Relaxed point defects in AuAg2Li3Ga6O12 (C2/m)

Each is one defect in a periodic cell, named by the atoms that it adds and removes. Nearby atoms may have rearranged, and its site needn't be the most stable one. Unless it was free, the lattice is the bulk crystal's, which may come from another functional.

Zn in place of one Ga atom (Ag10Au5Ga29Li15O60Zn, charge -1), relaxed in r2SCAN:
120
Lattice="7.6585 -7.3752 0.0032 7.6585 7.3752 0.0032 -0.0011 0 11.0117" pbc="T T T"
Au 7.659 -4.434 0.01
Ag 5.1 -2.946 0.007
Ag 2.562 -1.474 0.007
Ag 12.756 -1.475 0.008
Ag 5.1 0.002 0.008
Au 15.308 0 0.011
Ag 2.563 1.476 0.007
Ag 12.755 1.477 0.009
Ag 5.101 2.949 0.006
Ag 10.221 2.953 0.004
Au 7.658 4.432 0.009
O 7.702 -1.549 2.036
O 7.701 1.551 2.036
O 7.655 -4.434 2.071
O 5.093 -2.961 2.119
O 10.228 -2.947 2.121
O 2.548 -1.481 2.127
O 12.765 -1.469 2.124
O 0 0.002 2.067
O 5.007 0.001 2.096
O 10.237 0.002 2.104
O 2.549 1.484 2.127
O 12.765 1.472 2.125
O 10.227 2.95 2.122
O 5.093 2.964 2.117
O 7.655 4.437 2.07
Ga 6.8 -5.897 3.113
Ga 9.37 -4.416 3.112
Ga 6.793 -2.929 3.112
Ga 11.913 -2.948 3.13
Ga 4.267 -1.468 3.128
Ga 9.363 -1.461 3.103
Ga 1.719 0.002 3.113
Zn 6.795 0.001 3.081
Ga 11.915 0.001 3.126
Ga 4.268 1.471 3.129
Ga 9.361 1.462 3.104
Ga 6.792 2.932 3.11
Ga 11.913 2.951 3.131
Ga 9.37 4.419 3.112
Ga 6.8 5.9 3.112
O 8.492 -5.901 4.178
O 5.975 -4.439 4.195
O 3.385 -2.957 4.215
O 8.498 -2.954 4.177
O 5.92 -1.554 4.235
O 11.077 -1.477 4.212
O 3.385 0.002 4.229
O 8.591 0 4.203
O 13.636 0.002 4.2
O 11.076 1.48 4.212
O 5.921 1.558 4.235
O 3.387 2.96 4.215
O 8.496 2.957 4.177
O 5.975 4.443 4.194
O 8.492 5.905 4.178
Li 7.655 -4.412 5.496
Li 5.1 -2.94 5.487
Li 10.213 -2.943 5.488
Li 2.568 -1.476 5.492
Li 12.754 -1.477 5.498
Li 7.65 -1.437 5.455
Li 0.003 0.002 5.497
Li 5.124 -0.005 5.454
Li 10.207 0.003 5.475
Li 2.57 1.477 5.492
Li 7.635 1.457 5.452
Li 12.754 1.48 5.499
Li 5.096 2.941 5.486
Li 10.213 2.944 5.489
Li 7.655 4.417 5.495
O 9.34 -4.426 6.826
O 11.915 -2.948 6.806
O 4.251 -1.475 6.811
O 9.343 -1.477 6.82
O 1.68 0.001 6.826
O 6.817 0 6.839
O 11.918 0.001 6.804
O 4.25 1.477 6.81
O 9.345 1.479 6.822
O 11.915 2.95 6.808
O 9.341 4.427 6.826
O 6.82 -5.901 6.854
O 6.819 -2.956 6.856
O 6.821 2.956 6.854
O 6.82 5.902 6.853
Ga 8.518 -5.899 7.91
Ga 5.943 -4.424 7.908
Ga 3.403 -2.949 7.886
Ga 8.516 -2.947 7.903
Ga 5.943 -1.473 7.899
Ga 11.058 -1.474 7.883
Ga 3.403 0.001 7.887
Ga 8.514 0.001 7.893
Ga 13.601 0.001 7.909
Ga 5.943 1.474 7.898
Ga 11.059 1.475 7.884
Ga 8.517 2.948 7.903
Ga 3.403 2.951 7.886
Ga 5.943 4.425 7.906
Ga 8.518 5.901 7.91
O 5.096 -2.949 8.898
O 10.215 -2.95 8.89
O 2.556 -1.474 8.894
O 7.657 -1.47 8.941
O 12.752 -1.474 8.898
O 5.1 0.001 8.896
O 10.213 0.001 8.883
O 2.556 1.475 8.893
O 7.656 1.472 8.941
O 12.752 1.475 8.899
O 5.096 2.951 8.896
O 10.215 2.952 8.891
O 7.659 -4.426 8.954
O -0.002 0.001 8.951
O 7.659 4.427 8.953
Ag 10.22 -2.95 11.014
Au 7.66 -1.49 11.01
Ag 10.214 0.002 11.003
Au 7.667 1.496 11.01

Zn in place of one Ga atom (Ag10Au5Ga29Li15O60Zn, charge +1), loosely relaxed in r2SCAN:
120
Lattice="7.6585 -7.3752 0.0032 7.6585 7.3752 0.0032 -0.0011 0 11.0117" pbc="T T T"
Au 7.656 -4.454 0.015
Ag 10.238 -2.968 0.012
Ag 5.129 -2.916 0.042
Ag 12.74 -1.464 0.028
Ag 10.193 0.001 0.045
Au 15.292 0 0.01
Ag 12.742 1.488 0.036
O 7.732 -1.566 1.965
O 4.938 0.007 2.044
O 7.764 1.645 1.989
O 7.644 -4.446 2.072
O 10.228 -2.954 2.119
O 2.436 -1.436 2.054
O 15.259 0.027 2.075
O 2.538 1.481 2.128
O 5.081 2.984 2.1
O 10.298 3.103 2.069
O 7.614 4.468 2.069
O 5.167 -2.802 2.234
O 12.691 -1.415 2.15
O 10.087 0.043 2.237
O 12.713 1.536 2.165
Zn 6.773 0.096 2.625
Ga 4.079 -1.413 2.974
Ga 9.439 1.678 2.95
Ga 6.772 -5.879 3.127
Ga 9.382 -4.446 3.11
Ga 6.897 -2.936 3.099
Ga 11.896 -2.932 3.132
Ga 9.335 -1.541 3.108
Ga 1.656 0.036 3.105
Ga 4.257 1.505 3.134
Ga 6.76 2.98 3.112
Ga 9.316 4.485 3.103
Ga 6.75 5.937 3.107
Ga 11.865 0.042 3.172
Ga 11.944 3.038 3.167
O 8.511 2.94 4.131
O 8.475 -5.912 4.186
O 5.977 -4.344 4.219
O 8.547 -3.043 4.179
O 3.411 -2.867 4.189
O 10.984 -1.43 4.236
O 3.42 -0.022 4.189
O 13.589 0.046 4.219
O 10.989 1.532 4.206
O 5.927 1.572 4.167
O 3.396 2.963 4.217
O 5.945 4.478 4.195
O 8.467 5.921 4.169
O 6.608 -1.236 4.308
O 7.968 -0.444 4.297
Li 7.689 -4.462 5.531
Li 10.247 -2.984 5.525
Li 2.594 -1.467 5.502
Li 0.005 -0.002 5.526
Li 5.21 0.087 5.46
Li 7.511 1.416 5.461
Li 2.569 1.482 5.522
Li 5.091 2.949 5.496
Li 10.16 2.902 5.522
Li 7.633 4.449 5.526
Li 5.049 -3.088 5.613
Li 12.778 -1.493 5.55
Li 10.365 -0.024 5.616
Li 12.802 1.458 5.574
Li 7.788 -1.701 5.722
O 9.353 -4.446 6.84
O 11.925 -2.959 6.822
O 4.289 -1.512 6.769
O 9.377 -1.509 6.847
O 1.695 -0.016 6.806
O 11.934 -0.016 6.825
O 9.361 1.435 6.795
O 4.266 1.462 6.787
O 6.825 2.94 6.829
O 11.931 2.917 6.81
O 9.35 4.401 6.796
O 6.828 -5.919 6.87
O 6.838 -2.993 6.87
O 6.827 -0.008 6.863
O 6.825 5.887 6.852
Ga 8.535 -5.928 7.921
Ga 5.957 -4.449 7.946
Ga 3.415 -2.97 7.876
Ga 5.952 -1.494 7.896
Ga 11.078 -1.501 7.932
Ga 3.42 -0.019 7.856
Ga 8.532 -0.017 7.894
Ga 13.619 -0.02 7.938
Ga 5.953 1.457 7.898
Ga 11.07 1.452 7.914
Ga 3.42 2.927 7.895
Ga 8.522 2.931 7.87
Ga 5.957 4.405 7.918
Ga 8.53 5.878 7.893
Ga 8.542 -2.988 7.952
O 2.575 -1.494 8.85
O 5.101 -2.966 8.905
O 10.235 -2.981 8.918
O 7.67 -1.493 8.926
O 12.773 -1.494 8.921
O 5.102 -0.022 8.871
O 10.222 -0.018 8.909
O 2.576 1.446 8.886
O 7.675 1.462 8.918
O 12.761 1.455 8.926
O 5.115 2.924 8.894
O 10.214 2.933 8.864
O 7.676 4.407 8.941
O 7.672 -4.454 8.972
O 7.678 7.35 8.957
Ag 2.527 -1.458 10.949
Au 7.697 1.526 10.95
Au 7.686 -1.513 10.953
Ag 5.073 0.007 10.954
Ag 2.553 1.475 11.009
Ag 5.102 2.951 11.005
Ag 10.247 3.004 10.962
Au 7.637 4.446 11.008
